Relaxed structures: amorphous Zr89Sr11 oxide

A learned potential made each cell by melting and quenching, and DFT then relaxed it at 0 K.

A cell of the glass, with its volume free (O66Sr4Zr31), relaxed in r2SCAN+rVV10:
101
Lattice="10.991 0 0 0 10.991 0 0 0 10.991" pbc="T T T"
O 7.099 4.042 0.037
O 2.466 5.193 0.004
Zr 9.224 4.177 0.19
O 10.246 8.026 0.216
O 6.989 1.232 0.396
Zr 6.161 5.818 0.734
Zr 0.614 9.803 0.656
O 4.618 2.852 0.876
O 8.492 6.077 0.905
O 7.966 9.883 0.863
O 10.86 5.181 1.031
O 6.546 7.784 0.973
O 2.419 10.583 1.064
O 1.409 2.647 1.171
O 4.286 6.797 1.341
O 10.385 0.281 1.498
O 5.279 10.136 1.492
O 9.351 2.815 1.632
Zr 8.428 0.926 1.867
Zr 1.713 4.513 1.858
Zr 10.319 6.89 2.127
O 6.065 5.056 2.545
O 0.411 8.713 2.452
Zr 6.805 9.078 2.604
Zr 0.407 1.748 2.657
Zr 5.132 3.271 2.748
Zr 3.65 10.664 2.749
O 8.582 8.014 2.761
O 6.995 2.148 3.037
O 1.186 6.199 3.064
O 3.36 4.203 3.16
O 1.765 0.475 3.512
O 7.789 10.753 3.459
O 4.375 1.472 3.569
O 0.675 3.531 3.578
O 3.03 9.003 3.636
Sr 4.036 6.496 3.756
O 9.724 1.396 3.85
O 9.659 5.985 3.879
O 6.452 7.704 4.202
O 5.401 10.168 4.171
Zr 1.084 9.436 4.267
Sr 8.723 3.594 4.392
Zr 6.224 1.106 4.644
O 9.956 9.055 4.619
Zr 8.57 7.63 4.837
O 5.87 3.305 5.004
Zr 0.571 5.92 5.082
Sr 2.495 2.851 5.248
Zr 9.319 10.902 5.203
O 2.511 6.06 5.62
O 1.08 7.937 5.563
Zr 5.571 8.834 5.742
O 7.728 9.51 5.724
O 0.422 10.83 5.679
O 7.862 1.371 5.96
O 0.588 4.286 6.272
O 9.675 6.563 6.289
O 4.886 1.369 6.397
O 3.544 9.524 6.428
O 4.675 7.187 6.554
Zr 5.496 3.46 6.998
O 3.651 4.183 7.014
O 7.272 7.513 7.026
Zr 2.643 7.637 6.965
O 8.859 3.937 7.104
O 9.438 10.672 7.327
O 5.907 9.866 7.429
O 6.396 5.19 7.511
O 10.618 1.797 7.565
Zr 4.213 0.04 7.695
Zr 8.421 5.815 7.785
Zr 0.547 10.827 7.813
O 2.348 0.71 7.947
Zr 7.933 9.426 7.866
Zr 8.549 1.672 8.04
Zr 10.823 3.738 8.033
O 1.005 8.762 7.977
O 6.748 2.542 8.394
Zr 5.684 7.029 8.445
O 1.939 6.338 8.522
O 9.264 8.135 8.842
Zr 3.027 4.496 8.952
O 3.988 8.071 8.988
O 7.714 0.108 9.11
O 4.306 2.969 9.125
O 1.468 3.356 9.127
O 10.14 5.541 9.074
Zr 0.225 7.443 9.282
O 6.719 8.727 9.525
O 9.368 2.935 9.575
O 7.384 6.34 9.611
O 4.817 0.426 9.687
O 0.414 10.73 9.846
O 4.788 5.725 9.854
Zr 5.913 2.587 10.312
Sr 2.508 1.45 10.387
Zr 3.275 7.056 10.698
O 1.594 8.123 10.686
Zr 6.283 10.41 10.658
Zr 8.267 7.868 10.796

A cell of the glass, with its volume free (O66Sr4Zr31), relaxed in r2SCAN+rVV10:
101
Lattice="10.8835 0 0 0 10.8835 0 0 0 10.8835" pbc="T T T"
Zr 5.346 3.686 0.028
O 7.897 9.548 0.042
Zr 9.893 9.506 0.014
Zr 6.324 10.864 0.189
O 3.007 7.473 0.357
O 1.201 9.19 0.531
O 3.421 3.429 0.651
Zr 9.567 5.034 0.726
O 7.975 1.389 0.752
O 3.008 0.22 0.917
O 9.846 7.653 0.945
Zr 1.01 7.097 1.224
O 5.089 9.04 1.187
O 5.319 5.953 1.251
Zr 9.96 1.59 1.509
O 6.468 3.548 1.677
O 8.025 6.018 1.827
O 1.102 1.645 1.871
O 5.798 0.779 2.036
Zr 4.137 7.426 2.049
O 10.358 10.44 1.972
O 9.542 3.482 2.248
O 10.791 5.64 2.23
Zr 3.104 2.417 2.34
Zr 1.586 10.418 2.29
O 2.43 6.424 2.635
Zr 7.115 2.01 2.95
Zr 6.459 5.236 2.888
O 1.894 3.831 3.021
O 8.222 9.038 2.997
O 2.941 8.984 3.119
O 8.898 1.14 3.245
Zr 9.19 7.27 3.175
O 0.309 8.075 3.193
O 3.031 0.759 3.606
O 4.39 3.514 3.595
Zr 0.032 4.155 3.849
O 4.927 6.336 3.778
Sr 5.135 10.182 3.825
Zr 9.523 10.178 4.025
O 7.035 3.742 4.217
Zr 3.091 5.167 4.176
O 0.788 10.395 4.318
O 7.384 6.374 4.434
O 9.84 5.769 4.464
O 6.221 1.324 4.694
Zr 1.705 8.247 4.818
O 9.544 3.348 5.199
O 9.292 8.403 5.167
O 1.392 4.946 5.253
O 3.12 7.045 5.332
O 1.053 2.42 5.355
Zr 2.178 0.712 5.462
Zr 5.445 3.036 5.597
O 8.915 0.365 5.679
O 5.53 8.636 5.691
Zr 8.49 5.053 5.768
Zr 5.629 6.696 5.864
O 3.953 4.567 6.004
O 2.806 9.708 6.201
O 3.592 1.927 6.301
O 6.45 4.696 6.444
Zr 10.174 1.945 6.549
O 0.575 8.354 6.559
Zr 2.19 3.722 6.871
O 0.732 0.434 6.979
O 9.984 6.007 7.117
O 7.625 6.614 7.129
Zr 9.323 7.988 7.099
O 5.31 10.831 7.142
Zr 7.392 0.175 7.181
O 6.089 2.402 7.426
Zr 4.446 9.046 7.487
O 7.828 9.249 7.623
O 8.815 3.741 7.737
O 4.926 7.107 7.71
O 9.113 1.07 7.996
O 0.452 3.004 7.958
O 1.548 5.251 7.99
Zr 1.219 9.619 7.959
Zr 4.528 1.463 8.393
Zr 7.149 4.815 8.459
O 3.337 3.131 8.586
Zr 10.562 4.874 8.652
O 2.741 8.476 8.737
O 2.785 0.124 8.947
O 10.397 8.961 8.924
O 7.033 0.625 9.209
Sr 3.281 6.084 9.227
O 5.519 5.227 9.584
O 5.098 9.608 9.559
Zr 8.579 1.961 9.673
O 8.639 5.704 9.729
O 7.182 3.387 9.925
Sr 1.634 2.059 10.107
O 5.066 1.691 10.35
O 10.246 0.683 10.486
O 10.042 3.332 10.494
O 0.44 5.749 10.54
Zr 3.327 9.526 10.562
Sr 6.869 7.385 10.693

A cell of the glass, with its volume free (O65Sr3Zr31), relaxed in r2SCAN+rVV10:
99
Lattice="10.7735 0 0 0 10.7735 0 0 0 10.7735" pbc="T T T"
O 5.459 1.294 0.008
Zr 9.571 3.281 0.074
Zr 2.987 4.005 0.087
O 6.154 6.824 0.293
O 8.941 0.009 0.511
O 0.43 7.08 0.473
Zr 1.358 0.834 0.685
O 6.133 9.875 0.729
O 7.826 3.014 1.136
O 4.825 3.651 1.177
Zr 10.272 8.965 1.408
Zr 4.389 0.079 1.481
O 1.754 4.278 1.583
O 8.069 8.427 1.704
O 0.137 2.038 1.75
O 9.781 4.547 1.793
O 2.865 1.399 2.073
Zr 0.563 5.873 2.14
O 1.335 9.754 2.1
Zr 7.707 10.771 2.145
Sr 4.917 6.922 2.262
O 4.023 9.168 2.467
O 5.636 1.016 2.906
O 2.294 6.878 2.968
O 10.22 7.401 2.967
O 9.448 9.903 3.06
Zr 8.657 3.4 3.18
O 8.387 1.465 3.259
Zr 4.845 3.002 3.267
Zr 1.265 2.654 3.435
O 6.727 3.636 3.725
Zr 8.414 8.109 3.744
Zr 2.439 8.854 3.695
O 6.799 6.942 3.812
O 6.967 9.706 3.783
O 3.011 3.535 3.851
O 0.867 4.821 4.016
O 4.8 5.147 3.966
O 10.197 2.908 4.509
O 8.67 5.111 4.606
Zr 2.811 5.531 4.62
O 1.54 1.207 4.787
Zr 5.75 0.055 4.953
Zr 6.616 5.344 4.96
Sr 9.828 0.418 5.111
O 3.597 7.445 5.101
O 1.015 9.314 5.138
O 3.734 9.987 5.055
O 4.774 2.026 5.247
O 9.099 8.513 5.659
O 7.256 0.989 5.794
Zr 10.37 4.693 5.787
O 1.26 6.229 6.036
O 3.484 4.627 6.341
O 6.16 9.111 6.288
Zr 2.394 0.217 6.402
O 6.495 3.943 6.712
O 6.904 6.503 6.725
Zr 0.466 8.059 6.652
Zr 4.216 8.443 6.805
Zr 4.592 3.06 7.033
O 9.019 3.624 7.023
O 0.957 3.792 7.033
O 9.661 6.193 7.227
Zr 7.798 8.374 7.255
O 2.256 8.984 7.3
O 2.931 1.96 7.419
Zr 7.735 2.053 7.404
O 4.294 10.507 7.496
O 9.105 0.691 7.626
O 0.82 0.497 7.676
Zr 2.203 5.326 7.898
O 3.733 6.772 7.915
Zr 7.927 5.118 8
O 9.912 8.766 8.057
O 5.843 1.867 8.357
Zr 1.222 2.33 8.466
O 1.087 6.988 8.51
O 3.94 4.262 8.884
O 7.891 7.095 8.939
O 7.412 9.851 8.909
O 5.224 8.429 9.092
Zr 5.289 10.617 9.242
Zr 9.667 10.506 9.306
O 8.122 2.688 9.432
O 6.429 4.764 9.375
Zr 10.065 6.878 9.42
O 1.35 4.331 9.504
Zr 5.027 6.259 9.472
O 9.341 4.996 9.748
O 10.602 1.709 9.916
Sr 2.432 8.342 10.025
O 2.404 2.096 10.208
O 9.314 8.506 10.377
O 0.61 9.979 10.433
Zr 6.35 3.004 10.482
O 3.549 10.39 10.464
Zr 7.228 8.414 10.6
O 3.51 6.097 10.76

A cell of the glass, with its volume free (O66Sr4Zr31), relaxed in r2SCAN+rVV10:
101
Lattice="11.1179 0 0 0 11.1179 0 0 0 11.1179" pbc="T T T"
Zr 7.33 1.831 0.031
O 4.205 5.471 0.167
O 0.53 2.701 0.324
O 1.487 5.574 0.301
O 10.116 6.53 0.373
Zr 2.081 1.333 0.842
O 8.944 3.31 0.782
O 3.326 3.026 0.876
Zr 10.748 4.634 0.907
Zr 4.983 10.553 1.026
O 6.868 0.038 1.126
O 9.53 9.418 1.167
O 7.411 7.448 1.324
Zr 10.255 0.114 1.51
Zr 2.829 4.911 1.724
O 6.549 2.677 1.874
Zr 9.271 7.569 1.953
Zr 2.377 8.272 2
O 4.428 8.903 2.016
O 3.72 0.771 2.215
O 0.998 0.902 2.399
O 0.972 4.273 2.503
O 9.488 5.219 2.544
O 9.024 1.351 2.702
Zr 8.354 3.314 2.68
O 0.383 7.94 2.687
O 4.564 4.482 2.796
O 3.043 6.633 2.77
Zr 4.741 2.561 2.917
Sr 5.614 6.644 2.946
O 2.096 9.768 3.361
O 10.271 10.437 3.437
O 2.703 2.678 3.834
O 7.373 4.724 3.906
O 8.884 7.504 4.028
Zr 2.447 0.623 4.125
O 9.741 3.171 4.34
Zr 0.4 9.118 4.34
Zr 0.679 3.496 4.379
O 5.774 2.63 4.641
Zr 9.57 0.804 4.703
Zr 9.111 5.637 4.666
O 4.39 0.407 4.775
O 11.1 5.527 4.825
O 0.544 1.447 4.917
O 5.69 6.228 5.346
O 7.761 0.48 5.446
Sr 6.111 9.826 5.367
Zr 6.367 4.332 5.695
O 1.8 10.473 5.742
O 1.26 7.906 5.811
O 10.332 10.082 5.821
Zr 4.778 1.767 6.301
O 1.023 3.941 6.363
O 4.301 3.882 6.401
O 8.284 4.841 6.443
O 4.391 8.381 6.387
O 2.69 1.691 6.467
Zr 0.725 6.122 6.656
O 9.848 1.317 6.854
Zr 2.648 9.064 6.948
Zr 0.746 0.863 6.961
O 2.698 5.82 7.049
O 6.706 2.696 7.098
Zr 4.591 6.387 7.06
O 10.069 7.095 7.214
O 5.654 0.176 7.263
Zr 7.852 0.975 7.53
Zr 2.62 3.537 7.548
Zr 9.995 9.141 7.595
O 6.01 5.195 7.843
O 8.257 10.003 7.842
O 0.406 10.433 8.255
O 3.107 10.46 8.373
Zr 7.712 4.291 8.489
O 1.763 8.163 8.54
O 0.972 2.164 8.551
O 4.18 2.207 8.592
O 0.743 5.824 8.715
O 8.646 2.486 8.87
O 4.249 7.101 8.944
Zr 4.872 0.247 9.219
O 3.019 4.415 9.305
O 8.117 6.119 9.257
O 6.951 0.687 9.411
Zr 10.059 6.513 9.454
O 10.069 8.524 9.547
Zr 2.483 6.434 9.739
Zr 10.483 2.359 9.825
O 10.179 4.348 9.899
Zr 1.72 9.845 9.853
O 6.536 3.718 10.176
Zr 4.525 3.463 10.328
O 5.447 9.703 10.331
Sr 8.011 9.753 10.421
Sr 6.064 6.824 10.459
O 9.255 0.881 10.913
O 5.155 1.505 10.929
O 3.185 11.002 10.877
O 2.202 8.24 11.079
O 0.64 11.099 11.077
